Relaxed structures: amorphous SiO2/HfO2 with an oxide layer of 75% Gd and 25% Nb

Each slab has the added oxide between SiO2 below and HfO2 above. Learned potentials melted, quenched and relaxed it. DFT then relaxed only its middle, for up to 12 steps.

A slab (Gd6Hf24Nb2O110Si24), relaxed in r2SCAN:
166
Lattice="10.5 0 0 0 10.5 0 0 0 29" pbc="T T F"
O 4.544 0.043 5.247
O 7.251 0.693 5.163
O 0.292 7.362 5.194
O 1.915 9.595 5.318
O 9.718 9.804 5.279
O 3.735 7.748 5.388
O 5.562 2.706 5.636
O 0.119 4.393 5.611
Si 5.759 1.071 5.8
Si 0.486 8.895 5.763
Si 3.477 9.357 5.769
Si 8.717 0.44 5.895
O 9.642 1.796 5.893
O 4.323 5.068 5.893
Si 0.344 5.976 6.09
Si 3.5 6.407 6.35
Si 5.507 4.121 6.508
Si 10.071 3.192 6.605
O 6.832 5.11 6.64
O 1.92 6.02 6.568
O 9.479 6.137 7.02
O 5.866 0.78 7.396
O 8.721 3.647 7.37
O 0.529 8.757 7.397
O 3.595 9.379 7.397
O 8.28 10.356 7.366
Si 8.234 5.179 7.507
O 0.654 3.058 7.822
O 4.152 6.838 7.777
O 6.113 8.684 7.783
O 5.189 3.599 8.017
Si 6.819 10.139 8.049
Si 4.563 8.34 8.201
O 0.574 0.648 8.393
Si 0.458 9.596 8.769
Si 1.189 2.083 8.945
O 2.791 2.362 8.995
O 7.79 5.541 8.991
Si 4.263 3.1 9.255
O 9.665 8.912 9.551
O 6.946 10.298 9.627
O 1.795 9.44 9.735
O 4.58 8.391 9.843
O 5.159 1.903 9.905
O 0.423 2.485 10.322
O 4.123 4.318 10.3
Si 7.872 5.363 10.576
O 8.408 1.66 10.801
O 9.072 4.297 10.922
Si 9.095 8.286 10.939
Si 7.45 0.373 11.017
O 8.119 6.95 11.036
Si 9.561 2.754 11.145
Si 2.344 9.9 11.232
O 6.571 4.85 11.337
Si 4.413 7.905 11.422
O 3.604 0.493 11.472
Si 4.842 1.55 11.452
O 4.501 6.32 11.61
O 8.324 9.617 11.651
Si 4.936 4.652 11.768
O 2.976 8.538 11.872
O 1.103 0.051 11.961
O 6.201 0.736 12.009
O 10.241 7.93 11.979
O 4.73 2.962 12.216
O 5.5 8.484 12.538
O 9.874 2.461 12.724
Gd 10.112 9.872 13.27
O 0.89 4.634 13.356
O 5.158 4.953 13.47
Gd 6.531 6.72 13.643
O 1.793 2.135 13.72
Si 0.5 3.13 13.69
Gd 10.395 6.556 13.743
O 8.435 5.31 13.99
O 0.959 8.365 14.315
O 8.453 8.321 14.399
Gd 5.131 9.863 14.41
O 4.46 1.711 14.564
Si 2.863 1.493 14.759
O 2.791 10.383 14.939
O 10.323 3.211 15.236
Gd 4.926 3.829 15.352
O 5.511 7.824 15.362
O 10.097 10.469 15.377
O 2.832 4.817 15.597
Nb 8.32 4.465 15.696
O 7.276 2.945 15.793
O 6.598 5.463 15.808
O 6.699 10.296 15.844
O 10.32 5.676 15.966
Hf 1.329 9.287 15.977
O 2.459 2.278 16.131
Hf 8.511 9.382 16.108
Nb 1.284 4.243 16.297
O 10.207 8.38 16.816
O 2.527 8.009 16.864
Hf 6.056 7.036 17.072
O 7.934 7.64 17.397
O 8.572 0.589 17.57
O 4.644 2.938 17.596
O 8.579 4.95 17.624
Gd 6.442 1.319 17.691
O 1.312 0.227 17.815
O 4.387 0.3 17.753
O 4.613 5.646 17.831
O 1.067 2.977 17.903
O 1.366 5.5 17.891
Hf 9.928 6.724 17.856
Hf 3.025 1.734 18.098
Hf 10.117 1.386 18.363
Hf 3.072 7.01 18.446
O 5.015 8.098 18.37
O 0.703 7.749 19.019
O 6.638 3.114 19.144
Hf 4.877 4.234 19.314
O 9.734 2.989 19.526
O 3.008 3.16 19.539
Hf 4.651 9.738 19.483
Hf 1.218 4.273 19.561
Hf 8.155 4.316 19.558
Hf 1.323 9.506 19.574
O 6.247 0.341 19.792
O 9.934 5.59 19.82
O 3.029 8.432 19.822
O 10.221 0.275 19.934
O 2.94 0.469 19.898
O 6.476 5.526 19.913
O 2.883 5.598 19.959
O 1.214 4.418 21.591
O 4.713 4.417 21.59
O 8.211 4.419 21.593
O 1.215 9.669 21.589
O 4.712 9.665 21.59
O 8.211 9.668 21.587
O 1.214 1.695 21.784
O 4.713 1.692 21.785
O 8.212 1.695 21.784
O 1.212 6.944 21.783
O 4.713 6.941 21.784
O 8.212 6.943 21.784
Hf 2.962 0.578 22.076
Hf 6.462 0.578 22.075
Hf 9.963 0.581 22.071
Hf 2.961 5.827 22.073
Hf 6.462 5.827 22.075
Hf 9.962 5.829 22.076
Hf 1.214 3.164 23.175
Hf 4.713 3.163 23.173
Hf 8.213 3.163 23.175
Hf 1.214 8.414 23.171
Hf 4.713 8.412 23.174
Hf 8.213 8.414 23.171
O 2.963 4.455 23.546
O 6.46 4.455 23.547
O 9.962 4.457 23.548
O 2.962 9.704 23.547
O 6.463 9.705 23.546
O 9.962 9.707 23.541
O 2.963 2.014 23.602
O 6.463 2.014 23.601
O 9.963 2.016 23.599
O 2.962 7.263 23.598
O 6.463 7.264 23.6
O 9.963 7.267 23.599

A slab (Gd6Hf24Nb2O110Si24), relaxed in r2SCAN:
166
Lattice="10.5 0 0 0 10.5 0 0 0 29" pbc="T T F"
O 6.674 5.241 5.126
O 9.338 4.465 5.266
O 5.724 2.921 5.37
O 8.583 6.984 5.355
O 5.652 0.36 5.499
O 0.932 2.723 5.642
O 3.814 4.537 5.581
O 0.122 8.522 5.598
O 7.84 9.416 5.594
O 5.369 8.294 5.746
O 1.144 0.239 5.84
Si 5.435 4.437 5.825
Si 8.158 5.497 5.755
O 3.397 1.702 5.933
O 3.029 6.829 5.962
Si 9.041 8.372 6.012
Si 5.002 1.686 6.116
Si 0.051 3.935 6.22
Si 6.322 9.556 6.16
Si 1.845 1.586 6.343
O 1.177 5.092 6.442
Si 1.333 9.261 6.444
Si 2.759 5.348 6.544
O 2.973 9.179 6.487
Si 4.019 7.942 6.578
O 5.596 4.886 7.387
O 8.157 5.403 7.383
O 9.838 3.473 7.615
O 8.956 8.503 7.634
O 5.412 1.902 7.661
O 6.14 9.698 7.778
O 1.737 1.59 7.963
O 4.577 7.365 8.014
O 0.969 8.95 8.001
O 3.217 5.222 8.126
Si 8.679 4.283 8.433
Si 4.744 5.787 8.44
Si 9.995 9.21 8.646
O 9.903 0.354 8.696
O 7.448 3.324 8.892
Si 6.371 2.149 9.01
Si 0.705 1.265 9.241
Si 5.957 9.961 9.359
O 6.964 0.727 9.525
O 9.227 5.172 9.648
O 4.426 10.449 9.685
O 4.863 5.126 9.92
O 1.757 0.35 10.096
O 9.891 8.518 10.053
O 3.255 2.486 10.21
O 0.147 2.423 10.28
O 6.412 8.711 10.331
O 5.662 2.679 10.36
Si 3.268 0.826 10.498
Si 4.402 3.641 10.57
Si 8.97 5.529 11.198
O 7.54 6.386 11.317
Si 7.075 7.94 11.617
Si 9.915 8.198 11.608
O 10.072 6.596 11.749
Si 10.15 2.735 11.857
O 9.189 4.117 11.946
O 3.442 0.435 12.05
O 4.126 3.985 12.106
O 8.442 8.68 12.15
O 9.209 1.542 12.365
O 0.592 8.978 12.364
O 3.333 6.559 12.669
O 0.867 3.059 12.923
O 6.041 8.1 12.878
Gd 3.627 8.681 13.128
Si 4.046 5.246 13.2
O 5.593 5.559 13.725
Gd 2.738 1.927 13.785
Si 0.692 9.455 13.933
O 0.999 0.486 14.037
Gd 8.756 0.766 14.264
O 3.474 4.327 14.425
O 4.061 10.341 14.462
O 1.714 8.334 14.566
O 9.793 6.124 14.71
Nb 6.269 7.397 14.823
O 9.838 9.071 14.766
O 6.751 1.763 14.941
Gd 0.251 4.01 15.015
O 4.547 7.637 15.151
Gd 5.612 3.933 15.331
O 9.313 2.463 15.423
O 6.942 9.233 15.454
O 7.15 5.889 15.645
Hf 5.422 0.444 15.68
O 1.757 2.546 15.723
Nb 0.213 7.353 15.672
O 4.329 2.147 15.791
O 1.412 5.868 16.188
O 9.2 7.47 17.219
Hf 2.882 2.283 17.279
Gd 8.205 2.304 17.311
O 4.117 4.23 17.344
O 9.4 4.416 17.346
O 1.074 8.231 17.336
O 4.094 0.229 17.417
O 9.244 0.198 17.376
O 6.666 0.496 17.408
O 6.722 4.009 17.351
O 6.571 7.544 17.434
Hf 7.78 5.789 17.624
Hf 7.733 9.26 17.637
O 3.639 7.529 17.731
Hf 2.696 5.656 17.789
O 1.616 0.758 17.976
O 1.672 3.75 18.131
Hf 2.599 9.372 18.051
Hf 10.43 0.385 18.977
Hf 5.369 3.958 19.006
Hf 10.479 4.272 19.005
Hf 5.23 7.504 19.02
Hf 10.448 7.639 19.005
Hf 5.371 0.599 19.062
O 1.157 6.02 19.072
O 6.409 5.759 19.158
O 6.407 9.275 19.196
O 3.925 2.266 19.322
O 6.493 2.275 19.256
O 9.618 2.309 19.262
O 9.114 5.906 19.442
O 9.068 9.212 19.402
O 3.91 5.71 19.506
O 1.168 9.269 19.514
O 3.92 9.313 19.556
O 5.052 0.535 21.116
O 10.303 0.543 21.12
O 5.046 4.038 21.111
O 10.297 4.052 21.117
O 5.053 7.534 21.119
O 10.305 7.558 21.128
O 2.522 0.542 21.312
O 7.772 0.542 21.316
O 2.517 4.041 21.304
O 7.769 4.048 21.311
O 2.523 7.544 21.315
O 7.775 7.546 21.323
Hf 3.633 2.292 21.593
Hf 8.882 2.297 21.597
Hf 3.637 5.791 21.594
Hf 8.887 5.796 21.607
Hf 3.638 9.292 21.599
Hf 8.891 9.297 21.611
Hf 1.049 0.545 22.705
Hf 6.298 0.54 22.704
Hf 1.049 4.045 22.7
Hf 6.295 4.041 22.699
Hf 1.055 7.546 22.71
Hf 6.3 7.539 22.707
O 2.192 2.296 23.122
O 4.998 2.292 23.069
O 7.44 2.293 23.122
O 10.249 2.304 23.071
O 2.199 5.791 23.122
O 5.002 5.784 23.072
O 7.445 5.789 23.131
O 10.256 5.801 23.08
O 2.198 9.297 23.128
O 5.003 9.288 23.077
O 7.444 9.293 23.133
O 10.255 9.304 23.091

A slab (Gd6Hf24Nb2O110Si24), relaxed in r2SCAN:
166
Lattice="10.5 0 0 0 10.5 0 0 0 29" pbc="T T F"
O 9.456 5.36 5.072
O 6.75 5.894 5.093
O 4.896 7.964 5.067
O 4.37 0.25 5.368
O 0.571 7.324 5.368
O 1.628 4.806 5.454
O 4.18 5.397 5.526
O 2.514 9.02 5.469
Si 5.356 6.507 5.686
O 6.089 2.103 5.834
O 3.513 2.834 5.813
Si 0.357 5.767 5.807
Si 4.083 9.208 5.792
O 0.042 10.028 5.822
Si 8.049 5.33 5.898
Si 1.043 8.726 6.028
Si 3.06 4.377 6.126
Si 4.574 1.642 6.186
O 7.927 3.803 6.407
O 8.487 1.21 6.604
Si 7.349 2.369 6.815
Si 9.803 0.37 7.026
O 8.207 6.273 7.219
O 5.62 6.753 7.269
O 0.142 5.611 7.428
O 4.476 9.098 7.373
O 1.114 8.47 7.621
O 0.369 1.413 7.73
O 2.906 4.525 7.75
O 4.504 1.344 7.791
Si 4.758 7.742 8.207
O 9.441 9.755 8.155
Si 9.351 6.058 8.333
O 6.78 2.412 8.351
O 3.315 7.041 8.373
Si 0.017 8.71 8.778
Si 2.835 5.607 8.934
Si 5.421 1.794 9.05
O 9.664 7.397 9.152
Si 0.696 1.736 9.344
O 9.012 4.905 9.407
O 2.204 1.178 9.456
O 0.648 3.366 9.626
O 5.486 8.017 9.615
O 1.514 5.989 9.783
O 5.365 3.07 10.029
O 4.797 0.641 10.076
O 3.667 4.86 10.079
O 0.663 9.334 10.098
Si 10.043 4.227 10.442
Si 3.275 0.877 10.643
O 10.273 1.228 10.631
Si 4.181 3.61 10.93
Si 5.784 7.771 11.219
O 3.305 2.331 11.427
Si 1.416 6.184 11.407
O 9.197 3.35 11.504
O 10.483 5.404 11.546
O 7.063 6.888 11.54
O 2.703 10.149 11.52
Si 1.308 9.281 11.584
O 4.43 7.005 11.763
O 1.554 7.707 11.781
O 5.842 9.218 11.989
Si 9.766 1.888 12.092
O 4.704 4.312 12.273
O 2.43 5.433 12.406
Gd 8.289 5.516 12.708
Si 4.01 5.769 12.688
O 0.446 9.714 12.878
O 8.557 1.345 12.962
O 0.568 2.132 13.066
Si 6.149 9.632 13.525
O 7.04 4.206 13.627
O 7.756 9.505 13.911
O 5.825 0.689 13.988
O 4.453 5.819 14.192
Gd 5.427 3.158 14.256
O 9.137 6.526 14.417
O 1.465 7.569 14.619
O 5.451 8.69 14.636
Nb 0.777 9.241 14.806
Hf 8.019 0.827 14.862
Nb 0.929 2.121 15.007
O 2.819 2.564 15.062
O 10.018 0.72 15.26
O 2.192 10.348 15.289
O 0.175 3.707 15.434
Gd 7.912 7.933 15.565
O 7.045 2.377 15.674
Gd 0.331 6.021 15.895
Hf 4.315 6.276 16.117
Gd 4.384 10.069 16.061
O 10.113 8.614 16.234
O 2.579 5.135 16.28
O 4.958 4.1 16.362
O 6.36 6.664 16.421
O 3.555 8.057 16.525
O 7.297 10.223 16.589
Hf 3.027 3.31 16.998
O 4.574 1.689 17.302
O 1.469 1.844 17.309
O 8.953 6.635 17.33
Hf 6.353 3.02 17.431
O 1.106 6.749 17.968
O 4.671 6.244 18.152
O 7.902 1.96 18.288
Hf 7.057 6.468 18.291
O 7.423 4.452 18.384
Hf 10.008 8.092 18.424
O 4.601 9.814 18.365
O 9.573 10.163 18.558
Hf 7.63 10.351 18.584
Gd 3.143 8.109 18.663
O 7.759 8.342 18.734
O 1.335 9.329 18.706
O 2.643 4.135 18.84
Hf 0.864 0.763 18.959
O 10.146 4.118 19.015
O 5.173 3.166 19.195
Hf 4.527 1.059 19.313
Hf 1.036 5.405 19.497
Hf 8.615 3.218 19.697
Hf 4.438 4.992 19.657
O 2.646 1.186 19.936
O 6.378 0.817 19.966
O 10.03 6.778 19.996
O 9.883 1.692 20.055
O 6.163 6.173 20.08
O 2.851 6.357 20.09
O 1.059 5.093 21.659
O 4.566 5.094 21.661
O 8.06 5.09 21.663
O 1.059 10.343 21.659
O 4.569 10.343 21.66
O 8.06 10.341 21.663
O 1.058 2.366 21.852
O 4.561 2.368 21.853
O 8.058 2.366 21.859
O 1.061 7.617 21.851
O 4.563 7.618 21.855
O 8.061 7.616 21.857
Hf 2.811 1.254 22.143
Hf 6.31 1.25 22.148
Hf 9.808 1.251 22.145
Hf 2.811 6.503 22.143
Hf 6.312 6.501 22.147
Hf 9.81 6.502 22.145
Hf 1.06 3.837 23.241
Hf 4.561 3.837 23.243
Hf 8.059 3.837 23.246
Hf 1.062 9.087 23.241
Hf 4.564 9.087 23.244
Hf 8.062 9.086 23.246
O 2.809 5.13 23.613
O 6.31 5.127 23.62
O 9.809 5.129 23.617
O 2.812 10.38 23.611
O 6.311 10.377 23.622
O 9.811 10.379 23.618
O 2.808 2.689 23.667
O 6.307 2.687 23.673
O 9.811 2.689 23.67
O 2.811 7.94 23.668
O 6.312 7.936 23.672
O 9.814 7.939 23.669

A slab (Gd6Hf24Nb2O110Si24), relaxed in r2SCAN:
166
Lattice="10.5 0 0 0 10.5 0 0 0 30" pbc="T T F"
O 3.771 7.743 5.496
O 9.585 5.311 5.6
O 9.465 2.635 5.723
O 9.933 0.17 5.774
O 1.26 6.575 5.773
O 5.697 9.625 5.777
O 1.648 9.165 5.874
O 7.476 1.032 6.137
Si 2.315 7.725 6.192
O 9.752 8.157 6.153
Si 10.224 6.617 6.338
O 6.062 6.858 6.267
Si 5.131 8.196 6.283
Si 9.016 1.282 6.491
O 4.958 1.707 6.473
Si 9.757 3.975 6.528
Si 0.182 9.459 6.49
Si 6.038 0.501 6.6
O 5.662 4.224 6.842
O 0.708 3.971 7.245
Si 4.71 3.021 7.412
O 3.136 3.356 7.439
Si 5.891 5.716 7.442
O 8.655 4.036 7.717
O 2.402 7.455 7.803
O 9.818 6.382 7.909
O 4.741 8.423 7.854
O 9.345 1.273 8.111
O 0.458 9.829 8.066
O 6.136 0.165 8.159
Si 1.774 3.389 8.31
O 4.539 5.926 8.333
O 7.151 5.95 8.43
Si 8.667 5.42 8.55
Si 3.788 7.325 8.61
O 1.317 1.88 8.741
Si 0.189 0.711 8.9
O 5.104 2.772 8.956
O 1.532 4.406 9.601
Si 6.582 0.004 9.698
O 9.39 5.184 10.031
O 7.961 9.738 10.032
O 3.61 7.681 10.143
O 10.361 0.261 10.41
O 6.783 1.458 10.382
Si 5.804 2.762 10.402
O 5.351 9.717 10.381
O 6.523 4.173 10.606
Si 0.283 4.611 10.642
O 9.6 8.175 11.117
Si 4.556 8.563 11.137
Si 9.199 9.806 11.105
O 4.808 2.413 11.703
O 0.168 3.492 11.686
O 0.84 6.119 11.875
O 3.584 5.246 12.047
O 5.482 7.558 11.979
O 3.487 9.327 12.102
Gd 5.747 5.332 12.197
Si 10.341 7.479 12.361
O 8.987 10.358 12.601
Si 2.332 5.776 12.839
O 0.859 8.664 12.808
O 7.163 2.681 12.937
Nb 5.759 1.585 13.243
Si 2.412 8.777 13.189
O 6.115 10.263 13.348
Gd 9.406 2.72 13.38
O 8.816 4.745 13.45
O 2.785 7.216 13.534
O 9.352 7.259 13.64
O 1.831 4.751 13.945
O 6.816 6.363 13.928
Si 8.384 6.013 14.302
Gd 5.578 8.229 14.286
O 2.603 9.884 14.351
Gd 8.801 9.907 14.859
O 8.26 1.536 15.037
O 5.296 2.032 15.05
O 0.32 3.07 15.22
Si 1.675 3.959 15.359
O 0.326 0.394 15.476
O 2.885 2.855 15.582
O 7.106 8.809 15.71
Si 1.62 9.952 15.674
O 8.546 5.915 15.891
O 1.199 8.485 16.063
O 4.544 8.046 16.202
O 1.667 5.054 16.519
Nb 3.944 1.562 16.57
Hf 7.12 1.936 16.677
O 2.636 0.17 16.758
O 6.338 3.795 16.841
O 5.576 0.416 16.931
Hf 10.255 1.874 16.902
O 8.579 0.351 17.161
O 8.814 3.201 17.159
Hf 7.71 4.983 17.466
Hf 5.966 8.756 17.463
Gd 2.627 7.736 17.574
O 1.203 2.785 17.993
O 7.004 6.988 18.173
O 4.022 2.247 18.264
O 3.396 5.811 18.44
Hf 1.504 4.76 18.529
O 0.687 6.599 18.573
O 4.345 8.684 18.735
O 10.392 0.914 18.75
O 7.209 1.786 18.78
Hf 8.539 0.19 19.185
O 6.902 9.375 19.261
O 7.777 4.601 19.412
O 1.681 8.996 19.464
O 0.038 4.123 19.78
O 9.281 8.917 19.835
Hf 0.473 2.31 20.107
Hf 7.499 7.575 20.072
O 2.667 4.04 20.172
Hf 4.027 5.647 20.245
Hf 0.371 7.674 20.177
Hf 3.95 2.491 20.264
Hf 7.144 3.025 20.31
O 5.31 4.011 20.317
Gd 3.461 9.319 20.524
O 2.303 1.298 20.732
O 9.026 1.624 20.739
O 5.574 1.44 20.828
O 9.136 6.657 20.825
O 2.342 6.772 20.834
O 5.67 6.782 20.776
O 0.414 2.742 22.407
O 3.92 2.741 22.4
O 7.419 2.742 22.403
O 0.419 7.993 22.417
O 3.921 7.994 22.417
O 7.423 7.996 22.418
O 0.419 0.215 22.604
O 3.919 0.214 22.603
O 7.419 0.215 22.611
O 0.421 5.467 22.604
O 3.92 5.467 22.6
O 7.42 5.47 22.605
Hf 2.169 1.331 22.887
Hf 5.669 1.33 22.889
Hf 9.168 1.333 22.892
Hf 2.171 6.584 22.898
Hf 5.67 6.585 22.897
Hf 9.171 6.585 22.899
Hf 0.419 3.995 23.991
Hf 3.919 3.994 23.985
Hf 7.418 3.994 23.989
Hf 0.419 9.249 23.999
Hf 3.919 9.248 24
Hf 7.419 9.247 24.003
O 2.17 2.703 24.356
O 5.668 2.7 24.358
O 9.166 2.702 24.364
O 2.171 5.143 24.418
O 5.667 5.141 24.418
O 9.169 5.143 24.419
O 2.169 7.955 24.371
O 5.671 7.952 24.373
O 9.172 7.954 24.374
O 2.169 10.398 24.421
O 5.666 10.396 24.424
O 9.17 10.397 24.425

A slab (Gd6Hf24Nb2O110Si24), relaxed in r2SCAN:
166
Lattice="10.5 0 0 0 10.5 0 0 0 29" pbc="T T F"
O 0.125 0.099 5.019
O 0.422 7.996 5.076
O 2.744 9.601 5.225
O 8.546 9.056 5.322
O 8.246 1.367 5.443
Si 1.164 9.407 5.484
O 7.656 3.997 5.627
O 8.871 6.288 5.586
Si 9.131 0.048 5.725
Si 9.46 7.758 5.806
O 4.395 0.877 6.175
O 6.388 6.367 6.162
O 4.925 8.612 6.24
Si 7.792 2.586 6.433
Si 7.702 5.45 6.362
Si 3.871 9.848 6.41
O 3.899 6.18 6.883
Si 5.206 7.167 6.923
O 3.931 3.467 6.987
O 6.352 2.299 7.086
O 1.158 9.436 7.096
Si 4.771 2.083 7.218
O 9.624 7.905 7.442
O 9.299 10.493 7.355
O 8.867 2.793 7.644
Si 3.706 4.853 7.818
Si 10.282 9.322 7.902
O 7.91 5.144 7.967
O 3.472 9.816 7.998
O 2.251 5.004 8.517
O 5.641 7.363 8.488
O 4.45 1.598 8.732
Si 8.786 3.986 8.755
O 10.269 4.529 9.006
O 4.816 4.975 9.034
Si 3.552 0.347 9.24
O 0.067 9.495 9.465
O 2.038 0.834 9.572
Si 1.155 4.951 9.717
Si 5.023 6.458 9.671
O 8.179 3.397 10.133
Si 0.675 0.289 10.237
O 10.018 1.422 10.22
O 3.617 7.09 10.246
O 4.269 10.186 10.51
O 0.885 6.321 10.561
O 1.526 3.823 10.857
Si 8.971 2.316 11.075
O 5.665 6.47 11.225
O 1.047 10.299 11.732
O 7.822 1.417 11.763
O 9.011 6.329 11.806
Si 4.1 7.03 11.818
Si 0.081 6.497 11.993
Si 4.771 9.964 12.036
O 6.402 9.749 12.051
O 9.832 3.105 12.178
Si 0.842 3.717 12.338
O 9.041 9.604 12.328
O 4.173 8.49 12.491
Si 7.73 0.005 12.599
O 3.367 5.88 12.641
O 0.499 7.908 12.723
Si 0.099 9.483 12.801
O 0.619 5.232 12.949
O 4.321 0.632 13.032
Gd 7.274 5.844 12.955
O 1.62 2.886 13.467
O 4.677 3.778 13.763
Si 4.051 5.234 14.037
O 7.534 3.947 14.137
O 5.31 6.306 14.144
O 0.351 10.35 14.14
O 7.601 0.432 14.152
Gd 2.383 0.941 14.404
Gd 5.885 2.089 14.364
O 7.929 7.264 14.492
O 3.003 5.289 15.249
O 9.746 2.635 15.526
Gd 1.188 4.069 15.471
O 4.421 1.05 15.586
O 9.821 5.402 15.741
Gd 9.206 0.181 15.789
Nb 8.347 3.848 15.851
Gd 5.96 7.46 15.913
O 10.272 8.585 15.907
Nb 9.101 7.219 16.051
O 1.981 2.153 16.217
O 2.642 9.673 16.246
O 7.176 2.356 16.343
O 7.294 5.633 16.481
O 7.754 8.867 16.474
Si 4.066 10.383 16.621
O 5.173 9.269 16.835
O 0.89 4.053 17.906
O 8.745 0.457 18.036
O 0.992 0.346 18.129
O 3.611 0.603 18.053
O 8.656 3.885 18.055
O 8.828 7.09 18.067
O 0.949 7.325 18.102
O 3.438 7.27 18.113
Hf 2.067 2.215 18.241
O 3.349 3.95 18.206
O 6.255 7.369 18.225
O 6.247 0.512 18.308
O 6.141 3.897 18.283
Hf 2.023 9.042 18.282
Hf 7.218 9.27 18.422
Hf 7.262 2.214 18.523
Hf 2.141 5.656 18.534
Hf 7.259 5.594 18.564
Hf 10.046 0.399 19.606
Hf 9.998 3.918 19.611
Hf 4.753 0.466 19.742
O 0.581 2.216 19.704
Hf 4.687 3.892 19.702
Hf 4.713 7.427 19.664
Hf 10.029 7.363 19.673
O 0.565 9.107 19.815
O 0.626 5.613 19.926
O 5.775 9.168 19.915
O 5.835 2.186 20.035
O 5.77 5.674 19.971
O 8.544 9.109 19.998
O 3.245 9.178 19.972
O 3.285 2.112 20.074
O 8.587 2.17 20.091
O 8.582 5.601 20.13
O 3.287 5.67 20.161
O 4.438 0.395 21.757
O 9.69 0.397 21.769
O 4.438 3.902 21.762
O 9.689 3.899 21.77
O 4.437 7.395 21.759
O 9.691 7.394 21.769
O 1.909 3.899 21.95
O 1.911 0.395 21.955
O 7.163 0.396 21.959
O 7.164 3.897 21.959
O 1.908 7.393 21.956
O 7.162 7.397 21.962
Hf 3.027 2.148 22.237
Hf 8.28 2.146 22.25
Hf 3.028 5.646 22.242
Hf 3.026 9.144 22.239
Hf 8.28 5.648 22.253
Hf 8.278 9.147 22.251
Hf 5.688 0.395 23.344
Hf 5.692 3.897 23.347
Hf 5.688 7.396 23.348
Hf 0.445 0.395 23.35
Hf 0.446 3.896 23.351
Hf 0.443 7.394 23.354
O 4.395 2.147 23.711
O 9.65 2.146 23.724
O 4.394 5.655 23.72
O 9.647 5.652 23.73
O 4.395 9.148 23.712
O 9.651 9.148 23.723
O 1.593 2.149 23.766
O 6.837 2.146 23.771
O 1.592 5.641 23.773
O 6.836 5.645 23.775
O 1.593 9.143 23.772
O 6.837 9.147 23.775
